Relaxed structures from a DFT study of Si on Hf's site in HfZrO4 (P21)

They can include metastable forms and reference structures, such as a clean host or a free molecule. Learned potentials proposed many of the starting structures, and made any amorphous part.

A periodic cell (Hf15O64SiZr16, charge +2), relaxed in DD-RSH-CAM:
96
Lattice="-0.0046 0 10.5321 10.0993 0 5.2652 -0.0023 10.1551 5.266" pbc="T T T"
O 0.321 1.25 0.908
Zr 1.102 2.68 2.517
O 2.825 3.311 3.348
O 0.076 1.294 3.671
O 5.219 1.248 3.851
O 0.177 6.477 3.889
O 0.18 3.863 4.063
O 2.714 0.814 4.278
O 2.838 5.874 4.531
O 7.931 0.768 4.559
Hf 3.856 2.511 5.077
Hf 6.265 0.014 5.456
Hf 1.205 5.107 5.474
O 2.229 3.33 5.973
O 7.26 3.282 6.01
O 2.188 8.202 6.059
O 2.06 9.591 6.348
O 4.896 1.265 6.436
O 4.924 6.324 6.46
O 4.894 3.799 6.723
O 2.267 0.817 7.052
O 7.317 0.806 7.156
O 2.195 5.841 7.189
O 7.283 5.868 7.167
Zr 1.224 2.564 7.696
Zr 6.234 2.552 7.76
Zr 1.115 7.624 7.819
Zr 6.301 7.594 7.767
Zr 3.871 5.097 8.055
Zr 8.911 5.157 8.127
Zr 3.96 10.034 8.104
O 2.835 3.355 8.635
O 7.869 3.371 8.657
O 2.85 8.37 8.664
O 7.989 8.393 8.683
O 0.156 1.287 8.995
O 5.093 1.267 9.109
O 0.149 6.34 9.133
O 5.224 6.359 9.106
O 5.229 8.905 9.325
O 0.163 3.809 9.359
O 5.21 3.818 9.359
O 0.122 8.879 9.444
O 2.537 0.899 9.718
O 7.805 0.805 9.818
O 2.832 5.852 9.823
O 7.899 5.894 9.829
Si 1.082 0.327 10.268
Hf 8.888 2.538 10.345
Hf 3.83 2.578 10.352
Hf 3.873 7.584 10.378
Hf 8.985 7.699 10.475
Hf 1.178 5.071 10.696
Hf 6.257 5.071 10.701
Hf 1.192 10.13 10.704
O 2.212 3.32 11.322
O 7.262 3.297 11.288
O 2.257 8.42 11.289
O 7.237 8.393 11.292
O 9.931 1.254 11.64
O 4.712 1.217 11.75
O 4.883 6.335 11.729
O 9.928 6.317 11.759
O 4.882 3.788 11.97
O 9.941 3.793 11.967
O 4.884 8.895 11.973
O 9.751 8.745 12.142
O 2.201 5.848 12.441
O 7.182 0.766 12.46
O 7.241 5.821 12.461
Zr 6.222 2.548 13.023
Zr 1.258 7.603 13.037
Zr 6.23 7.599 13
Zr 8.87 0.006 13.301
Zr 3.859 5.064 13.316
Zr 8.911 5.063 13.33
Zr 3.845 10.14 13.292
Zr 8.835 10.041 13.386
O 7.893 3.278 13.926
O 2.88 8.402 13.934
O 7.827 8.353 14.006
O 5.213 6.334 14.371
O 5.188 3.793 14.616
O 5.233 8.892 14.614
O 0.298 9.152 14.874
O 7.889 5.819 15.097
Hf 8.923 2.533 15.624
Hf 3.966 7.564 15.604
Hf 8.887 7.56 15.702
Hf 6.241 5.024 15.977
Hf 6.189 10.153 15.987
O 7.301 8.442 16.606
O 9.946 6.339 17.028
O 4.895 8.82 17.229
O 9.871 3.794 17.255
O 10.009 8.887 17.358

A periodic cell (Hf15O64SiZr16, charge +1, net moment 1 μB), relaxed in DD-RSH-CAM:
96
Lattice="-0.0046 0 10.5321 10.0993 0 5.2652 -0.0023 10.1551 5.266" pbc="T T T"
O 0.004 1.104 0.933
O 2.128 0.55 1.812
Zr 1.192 2.455 2.379
O 2.838 3.24 3.306
O 0.072 1.285 3.683
O 5.183 1.255 3.786
O 0.18 6.439 3.848
O 0.161 3.847 4.061
O 2.786 0.77 4.49
O 7.828 0.789 4.501
O 2.818 5.845 4.518
Hf 3.845 2.517 5.065
Hf 1.162 5.085 5.426
Si 1.107 9.87 5.77
O 2.219 3.33 5.967
O 7.253 3.282 5.993
O 2.156 8.442 5.986
O 4.877 1.237 6.402
O 4.903 6.33 6.441
O 4.887 3.783 6.71
O 7.26 0.788 7.15
O 2.224 5.849 7.152
O 7.276 5.848 7.154
O 2.211 0.752 7.258
Zr 6.236 2.526 7.718
Zr 1.17 2.562 7.702
Zr 6.28 7.594 7.745
Zr 1.222 7.565 7.814
Zr 3.876 5.057 8.04
Zr 3.871 10.114 8.045
Zr 8.934 5.086 8.066
O 2.842 3.275 8.649
O 7.863 3.348 8.621
O 2.873 8.351 8.643
O 7.962 8.369 8.666
O 4.99 1.251 9.073
O 5.224 6.327 9.075
O 0.16 6.353 9.126
O 5.224 3.807 9.347
O 0.167 3.854 9.341
O 5.241 8.866 9.344
O 0.15 8.888 9.438
O 7.788 0.814 9.752
O 2.829 5.842 9.784
O 7.919 5.878 9.8
O 2.311 0.639 10.09
Hf 8.91 2.54 10.316
Hf 3.893 2.61 10.381
Hf 3.898 7.568 10.357
Hf 8.966 7.676 10.397
Hf 1.181 5.055 10.695
Hf 6.286 5.069 10.681
Hf 1.202 10.109 10.716
Hf 6.245 10.144 10.674
O 2.237 3.33 11.263
O 7.267 3.303 11.255
O 2.293 8.409 11.296
O 7.34 8.436 11.322
O 9.971 1.259 11.565
O 4.811 1.241 11.682
O 4.911 6.326 11.701
O 9.943 6.385 11.748
O 4.888 3.788 11.947
O 9.921 3.83 11.95
O 4.935 8.85 11.969
O 10.08 8.936 12.081
O 7.236 0.781 12.413
O 2.219 5.848 12.42
O 7.258 5.837 12.428
Zr 6.25 2.538 13.009
Zr 1.26 7.584 13.024
Zr 6.26 7.567 13.03
Zr 3.888 10.053 13.221
Zr 8.897 0.021 13.313
Zr 3.858 5.049 13.319
Zr 8.913 5.076 13.339
Zr 8.852 10.12 13.335
O 7.844 3.367 13.915
O 2.885 8.353 13.903
O 7.908 8.367 13.931
O 10.013 1.471 14.082
O 5.187 6.335 14.348
O 5.179 3.803 14.609
O 5.216 8.872 14.625
O 0.215 9.158 14.933
O 7.864 5.883 15.064
Hf 8.951 2.477 15.585
Hf 3.844 7.594 15.647
Hf 8.915 7.589 15.682
Hf 6.246 5.035 15.957
Hf 6.204 10.139 15.972
O 7.298 8.434 16.572
O 9.939 6.31 17.002
O 9.923 3.718 17.226
O 4.89 8.855 17.246
O 10.01 8.866 17.352

A periodic cell (Hf15O64SiZr16), relaxed in DD-RSH-CAM:
96
Lattice="-0.0046 0 10.5321 10.0993 0 5.2652 -0.0023 10.1551 5.266" pbc="T T T"
O 0.192 1.159 0.76
O 2.166 0.584 1.841
Zr 1.204 2.433 2.354
O 2.835 3.237 3.308
O 0.026 1.288 3.609
O 5.187 1.252 3.807
O 0.174 6.451 3.869
O 0.148 3.854 4.075
O 2.786 0.776 4.485
O 7.838 0.761 4.524
O 2.818 5.833 4.534
Hf 3.844 2.514 5.079
Hf 1.156 5.089 5.436
O 2.218 3.346 5.963
O 7.249 3.278 5.994
O 2.198 8.518 5.968
O 4.876 1.262 6.429
O 4.912 6.329 6.456
O 4.882 3.799 6.719
O 7.294 0.813 7.144
O 2.228 5.899 7.147
O 2.2 0.758 7.158
O 7.272 5.84 7.172
Zr 1.167 2.548 7.68
Zr 6.216 2.532 7.728
Zr 1.186 7.624 7.783
Zr 6.285 7.584 7.776
Zr 3.871 10.118 8.048
Zr 3.856 5.055 8.06
Zr 8.927 5.088 8.094
O 2.829 3.269 8.619
O 7.842 3.36 8.632
O 2.858 8.361 8.651
O 7.978 8.367 8.688
O 5.07 1.229 9.08
O 5.213 6.316 9.088
O 0.158 6.371 9.118
O 0.164 3.859 9.347
O 5.186 3.779 9.363
O 0.131 8.887 9.416
O 5.242 8.858 9.375
O 7.794 0.788 9.771
O 2.823 5.837 9.799
O 7.907 5.885 9.819
O 2.558 0.651 9.888
Hf 8.899 2.53 10.299
Hf 3.817 2.491 10.356
Hf 3.885 7.576 10.373
Hf 9.004 7.74 10.423
Hf 6.27 5.047 10.685
Hf 1.173 5.056 10.699
Hf 1.211 10.1 10.694
Hf 6.224 10.152 10.71
O 2.237 3.336 11.251
O 7.27 3.295 11.261
O 2.252 8.377 11.285
O 7.326 8.445 11.348
O 9.977 1.258 11.512
O 4.833 1.233 11.705
O 4.896 6.329 11.707
O 9.938 6.394 11.746
O 4.892 3.782 11.976
O 9.921 3.835 11.96
O 4.892 8.875 12.009
O 10.013 8.927 12.055
O 7.236 0.78 12.424
O 2.199 5.835 12.439
O 7.238 5.831 12.446
Zr 6.237 2.54 13.014
Zr 1.237 7.594 13.034
Zr 6.21 7.577 13.027
Zr 8.887 0.007 13.3
Zr 3.849 5.034 13.318
Zr 8.904 5.084 13.342
Zr 3.783 10.095 13.347
Zr 8.827 10.057 13.331
O 7.837 3.371 13.921
O 2.896 8.298 13.892
O 9.96 1.495 14.013
O 7.864 8.349 13.966
O 5.184 6.321 14.357
O 5.172 3.797 14.626
O 5.199 8.852 14.669
O 0.3 9.175 14.874
O 7.875 5.866 15.089
Hf 8.955 2.471 15.573
Hf 3.851 7.574 15.668
Hf 8.912 7.582 15.689
Hf 6.246 5.025 15.968
Hf 6.207 10.128 15.985
Si 1.354 10.029 16.133
O 7.306 8.422 16.601
O 9.93 6.307 17.017
O 9.91 3.709 17.234
O 4.908 8.843 17.283
O 9.991 8.863 17.327

A periodic cell (Hf15O64SiZr16, charge -1, net moment 1 μB), relaxed in DD-RSH-CAM:
96
Lattice="-0.0046 0 10.5321 10.0993 0 5.2652 -0.0023 10.1551 5.266" pbc="T T T"
O 2.172 0.667 1.843
Zr 1.094 2.541 2.444
O 2.825 3.265 3.341
O 5.219 1.264 3.831
O 0.176 6.322 3.846
O 0.199 1.257 3.859
O 0.146 3.796 4.07
O 2.84 0.751 4.515
O 2.834 5.832 4.543
O 7.86 0.749 4.557
Hf 3.842 2.529 5.086
Hf 1.162 0.006 5.413
Hf 1.166 5.067 5.427
O 2.203 3.312 5.988
O 7.244 3.269 5.988
O 2.278 8.509 5.964
O 4.84 1.26 6.44
O 4.886 6.324 6.422
O 9.712 1.414 6.655
O 4.88 3.792 6.715
O 2.198 5.868 7.149
O 2.174 0.736 7.203
O 7.151 0.69 7.208
O 7.235 5.819 7.17
Zr 1.139 2.539 7.741
Zr 6.229 2.509 7.734
Zr 1.122 7.632 7.743
Zr 6.239 7.597 7.736
Zr 8.94 0.019 8.005
Zr 3.838 5.058 8.046
Zr 8.899 5.096 8.078
Zr 3.908 10.123 8.102
O 2.843 3.248 8.635
O 7.877 3.306 8.622
O 2.829 8.364 8.611
O 7.842 8.378 8.638
O 5.153 1.272 9.097
O 5.184 6.337 9.066
O 0.147 6.374 9.096
O 0.162 8.9 9.321
O 5.202 3.813 9.353
O 0.153 3.854 9.354
O 5.18 8.879 9.352
O 7.869 0.775 9.786
O 2.821 5.819 9.796
O 7.882 5.861 9.806
O 2.882 0.631 9.914
Hf 8.9 2.52 10.355
Hf 3.87 2.554 10.384
Hf 3.831 7.588 10.362
Hf 8.973 7.68 10.351
Hf 1.151 5.091 10.718
Hf 6.239 5.077 10.686
Hf 6.221 10.137 10.711
O 7.247 8.369 11.249
O 2.185 3.278 11.255
O 7.244 3.299 11.251
O 2.194 8.384 11.252
O 4.854 1.26 11.733
O 9.939 1.286 11.671
O 4.87 6.335 11.688
O 9.935 6.347 11.707
O 4.865 3.794 11.964
O 9.912 3.818 11.968
O 9.882 8.826 12
O 4.867 8.87 11.967
O 7.236 0.769 12.427
O 2.183 5.824 12.438
O 7.228 5.817 12.439
Zr 6.237 2.536 13.006
Zr 6.247 7.612 12.988
Zr 1.134 7.662 13.014
Zr 3.824 5.059 13.314
Zr 8.892 5.077 13.339
Zr 3.843 10.116 13.305
O 7.845 3.346 13.903
O 2.884 8.318 13.861
O 7.881 8.35 13.894
O 10.077 1.408 14.215
O 5.196 6.338 14.334
O 0.128 8.834 14.455
O 5.18 3.805 14.617
O 5.23 8.88 14.607
O 7.878 5.849 15.082
Hf 8.933 2.476 15.627
Hf 3.911 7.575 15.587
Hf 8.899 7.64 15.619
Hf 6.242 5.032 15.957
Hf 6.23 10.153 15.97
Si 1.785 10.073 16.185
O 7.242 8.385 16.522
O 9.91 6.394 16.996
O 9.949 3.888 17.241
O 4.889 8.873 17.241
O 9.901 8.92 17.16
Zr 8.93 10.145 18.6

A periodic cell (Hf15O64SiZr16, charge -2), relaxed in DD-RSH-CAM:
96
Lattice="-0.0046 0 10.5321 10.0993 0 5.2652 -0.0023 10.1551 5.266" pbc="T T T"
O 2.229 0.744 1.881
Zr 1.117 2.519 2.436
O 2.823 3.29 3.36
O 5.216 1.266 3.828
O 0.18 6.289 3.838
O 0.225 1.246 3.864
O 0.146 3.78 4.071
O 2.858 0.752 4.546
O 2.832 5.844 4.546
O 7.85 0.743 4.566
Hf 3.85 2.53 5.088
Hf 1.171 0 5.403
Hf 1.169 5.057 5.416
O 2.207 3.302 5.989
O 7.255 3.277 5.977
O 2.292 8.516 6.023
O 4.839 1.265 6.447
O 4.873 6.331 6.422
O 9.633 1.458 6.726
O 4.885 3.796 6.71
O 2.168 0.724 7.23
O 7.134 0.668 7.21
O 2.194 5.848 7.153
O 7.233 5.814 7.171
Zr 1.144 2.531 7.734
Zr 6.241 2.512 7.722
Zr 1.132 7.65 7.7
Zr 6.22 7.597 7.735
Zr 8.932 0.015 8.012
Zr 3.838 5.054 8.048
Zr 8.905 5.079 8.066
Zr 3.884 10.133 8.078
O 2.855 3.236 8.63
O 7.884 3.301 8.618
O 2.818 8.373 8.634
O 7.781 8.392 8.656
O 5.235 1.283 9.093
O 5.182 6.336 9.069
O 0.15 6.374 9.087
O 0.166 8.899 9.304
O 0.166 3.847 9.353
O 5.209 3.817 9.353
O 5.162 8.878 9.364
O 7.894 0.762 9.794
O 2.828 5.814 9.795
O 7.88 5.853 9.802
O 3.05 0.627 9.944
Hf 3.886 2.54 10.387
Hf 8.911 2.513 10.355
Hf 3.827 7.592 10.363
Hf 8.946 7.66 10.352
Hf 6.234 0 10.697
Hf 1.156 5.09 10.712
Hf 6.237 5.075 10.691
Hf 6.211 10.124 10.711
Si 1.702 0.008 10.833
O 2.21 3.293 11.25
O 7.254 3.301 11.248
O 7.216 8.345 11.245
O 2.185 8.37 11.255
O 9.959 1.282 11.648
O 4.904 1.281 11.738
O 4.869 6.333 11.693
O 9.942 6.327 11.689
O 4.883 3.803 11.977
O 9.915 3.81 11.966
O 9.8 8.774 12.018
O 4.851 8.867 11.979
O 7.251 0.774 12.419
O 2.188 5.827 12.435
O 7.238 5.822 12.438
Zr 6.243 2.535 13.009
Zr 6.234 7.612 12.994
Zr 1.127 7.657 13.005
Zr 3.827 5.064 13.321
Zr 8.903 5.077 13.339
Zr 3.857 10.137 13.334
O 7.847 3.357 13.904
O 2.861 8.335 13.88
O 7.854 8.35 13.914
O 10.006 1.432 14.15
O 5.198 6.334 14.338
O 0.056 8.771 14.393
O 5.186 3.807 14.62
O 5.222 8.877 14.613
O 7.881 5.848 15.081
Hf 8.934 2.459 15.622
Hf 3.87 7.606 15.606
Hf 8.904 7.643 15.605
Hf 6.237 5.045 15.956
O 7.248 8.384 16.528
O 9.909 6.394 16.991
O 9.895 8.92 17.129
O 9.972 3.893 17.235
O 4.899 8.887 17.246
Zr 8.917 10.123 18.583
